Relaxed crystal structures

SbAsI3Br3 (R3), relaxed in r2SCAN+rVV10:
{"group": "R3", "cell": {"a": 7.188, "c": 20.016}, "sites": [["As", "3a", 0, 0, 0.192], ["Sb", "3a", 0, 0, 0.8188], ["I", "9b", 0.3065, 0.9812, 0.2589], ["Br", "9b", 0.342, 0.3097, 0.0859]]}

SbAsI4Br2 (P1), relaxed in r2SCAN+rVV10:
{"group": "P1", "cell": {"a": 7.179, "b": 7.236, "c": 7.944, "alpha": 62.6, "beta": 117.3, "gamma": 119.69}, "sites": [["As", "1a", 0.191, 0.809, 0.573], ["Sb", "1a", 0.8191, 0.1726, 0.4708], ["I", "1a", 0.5665, 0.7245, 0.7876], ["I", "1a", 0.2757, 0.0698, 0.7758], ["I", "1a", 0.9301, 0.4367, 0.7707], ["Br", "1a", 0.4265, 0.2211, 0.268], ["Br", "1a", 0.7749, 0.9436, 0.2686], ["I", "1a", 0.0794, 0.5917, 0.2566]]}

SbAsI3Br3 (R3), relaxed in r2SCAN+rVV10:
{"group": "R3", "cell": {"a": 7.113, "c": 20.438}, "sites": [["Sb", "3a", 0, 0, 0.154], ["As", "3a", 0, 0, 0.8638], ["I", "9b", 0.3541, 0.0054, 0.2618], ["Br", "9b", 0.3263, 0.3142, 0.0915]]}

SbPI6 (R3), relaxed in r2SCAN+rVV10:
{"group": "R3", "cell": {"a": 7.315, "c": 20.784}, "sites": [["P", "3a", 0, 0, 0.2], ["Sb", "3a", 0, 0, 0.8228], ["I", "9b", 0.2943, 0.9803, 0.2594], ["I", "9b", 0.3268, 0.3187, 0.0887]]}

Sb2I3Cl3 (R3), relaxed in r2SCAN+D4:
{"group": "R3", "cell": {"a": 7.562, "c": 19.427}, "sites": [["Sb", "3a", 0, 0, 0.192], ["Sb", "3a", 0, 0, 0.8342], ["I", "9b", 0.2969, 0.9696, 0.2684], ["Cl", "9b", 0.3852, 0.3125, 0.0998]]}

Sb2I3Cl3 (R3), relaxed in r2SCAN+rVV10:
{"group": "R3", "cell": {"a": 7.432, "c": 19.199}, "sites": [["Sb", "3a", 0, 0, 0.192], ["Sb", "3a", 0, 0, 0.8358], ["I", "9b", 0.3042, 0.9753, 0.2714], ["Cl", "9b", 0.3789, 0.3147, 0.1]]}
